Relaxed point defects in VMn4N5 (P4/nmm)

Each is one defect in a periodic cell, named by the atoms that it adds and removes. Nearby atoms may have rearranged, and its site needn't be the most stable one. Unless it was free, the lattice is the bulk crystal's, which may come from another functional.

One N vacancy (Mn64N79V16, net moment 0.2 μB), relaxed in r2SCAN:
159
Lattice="5.9402 5.9402 0 2.8502 -8.7904 0 6.0302 14.7605 -21.0976" pbc="T T T"
V 9.617 6.715 -20.104
N 8.168 8.168 -20.051
N 11.109 8.197 -20.052
V 9.661 9.646 -20.103
V 12.592 9.689 -20.103
N 8.2 11.106 -20.052
N 14.077 11.17 -20.053
V 6.742 12.565 -20.099
V 9.684 12.589 -20.103
V 12.618 12.629 -20.103
N 8.226 14.047 -20.059
N 11.167 14.079 -20.051
V 9.713 15.534 -20.09
V 12.66 15.562 -20.103
N 11.2 17.02 -20.056
N 11.138 11.138 -20.048
Mn 8.138 5.227 -17.954
N 9.62 6.712 -17.957
Mn 8.169 8.166 -17.953
N 6.715 9.624 -17.954
N 9.654 9.653 -17.954
N 12.594 9.685 -17.951
Mn 8.197 11.108 -17.954
Mn 11.137 11.138 -17.952
N 6.741 12.563 -17.956
N 9.681 12.591 -17.954
N 12.623 12.622 -17.954
Mn 8.226 14.049 -17.954
N 9.712 15.534 -17.951
Mn 11.198 17.017 -17.954
Mn 11.106 8.199 -17.947
Mn 11.169 14.076 -17.947
N 8.135 5.226 -15.807
Mn 6.684 6.682 -15.829
Mn 9.622 6.712 -15.826
N 8.168 8.168 -15.804
N 11.11 8.201 -15.805
Mn 6.715 9.624 -15.829
Mn 9.655 9.652 -15.829
Mn 12.594 9.684 -15.828
N 5.258 11.079 -15.809
N 8.197 11.108 -15.811
N 11.138 11.138 -15.811
Mn 6.742 12.565 -15.83
Mn 9.682 12.594 -15.829
N 8.227 14.048 -15.802
N 11.168 14.079 -15.809
Mn 9.712 15.535 -15.828
Mn 8.107 2.288 -13.71
N 6.653 3.743 -13.721
N 9.593 3.773 -13.713
Mn 8.136 5.226 -13.707
Mn 11.078 5.257 -13.71
N 6.684 6.684 -13.713
N 9.622 6.713 -13.702
N 12.562 6.742 -13.714
Mn 5.228 8.138 -13.71
Mn 8.167 8.168 -13.71
Mn 11.109 8.2 -13.708
N 6.712 9.623 -13.713
N 9.651 9.652 -13.714
Mn 8.197 11.108 -13.71
Mn 11.138 11.138 -13.71
N 9.683 12.593 -13.713
Mn 6.624 0.804 -11.6
N 8.108 2.287 -11.605
Mn 6.653 3.743 -11.598
Mn 9.592 3.771 -11.6
N 5.197 5.198 -11.604
N 8.138 5.227 -11.621
N 11.077 5.259 -11.624
Mn 6.682 6.682 -11.6
Mn 9.623 6.713 -11.61
N 5.228 8.138 -11.606
N 8.169 8.167 -11.624
N 11.108 8.198 -11.622
Mn 6.713 9.622 -11.599
Mn 9.654 9.654 -11.601
N 8.198 11.108 -11.606
Mn 9.682 12.594 -11.599
Mn 5.13 -0.675 -9.489
N 6.626 0.803 -9.477
Mn 5.167 2.257 -9.489
Mn 8.109 2.286 -9.479
N 3.713 3.716 -9.477
N 6.653 3.742 -9.462
N 9.592 3.769 -9.477
Mn 5.195 5.199 -9.479
Mn 8.138 5.227 -9.488
N 3.737 6.657 -9.479
N 6.679 6.682 -9.477
N 9.623 6.713 -9.524
Mn 5.227 8.138 -9.483
Mn 8.175 8.16 -9.489
N 6.718 9.618 -9.479
Mn 8.198 11.108 -9.483
Mn 3.683 0.772 -7.389
Mn 6.615 0.797 -7.369
N 8.108 2.288 -7.372
Mn 3.708 3.705 -7.369
Mn 6.653 3.743 -7.372
Mn 9.599 3.78 -7.368
N 2.258 5.168 -7.375
N 5.198 5.198 -7.372
Mn 3.745 6.65 -7.367
Mn 6.691 6.688 -7.369
N 5.228 8.138 -7.374
Mn 6.711 9.625 -7.366
N 5.121 -0.666 -7.319
N 5.134 2.224 -7.326
N 8.172 5.261 -7.325
N 8.185 8.15 -7.319
Mn 5.107 -3.624 -5.266
N 6.608 -2.154 -5.279
N 3.675 -2.111 -5.278
Mn 5.151 -0.697 -5.259
Mn 8.077 -0.653 -5.266
N 6.567 0.78 -5.278
N 9.547 0.847 -5.28
Mn 2.214 2.241 -5.26
Mn 5.159 2.249 -5.261
Mn 8.081 2.312 -5.265
N 3.69 3.656 -5.278
N 6.653 3.742 -5.286
Mn 5.224 5.172 -5.266
Mn 8.146 5.236 -5.261
N 6.738 6.704 -5.278
Mn 3.613 -5.097 -3.169
N 5.109 -3.622 -3.152
Mn 3.662 -2.162 -3.161
Mn 6.603 -2.147 -3.17
N 2.228 -0.683 -3.187
N 5.123 -0.667 -3.186
N 8.077 -0.653 -3.154
Mn 6.617 0.794 -3.161
N 2.243 2.212 -3.187
N 5.138 2.228 -3.185
N 8.108 2.287 -3.155
Mn 3.704 3.708 -3.161
Mn 6.653 3.743 -3.155
N 5.197 5.199 -3.156
Mn 6.689 6.692 -3.162
Mn 3.683 0.773 -3.131
N 3.615 -5.101 -1.069
N 3.652 -2.167 -1.071
N 6.599 -2.145 -1.069
N 0.743 0.742 -1.072
N 6.621 0.802 -1.071
N 3.712 3.711 -1.07
N 6.652 3.742 -1.076
V 2.149 -3.636 -1.018
V 5.106 -3.623 -1.019
V 2.215 -0.697 -1.02
V 5.151 -0.697 -1.012
V 8.077 -0.654 -1.02
N 3.682 0.772 -1.043
V 2.214 2.24 -1.014
V 5.151 2.239 -1.02
V 5.215 5.179 -1.019
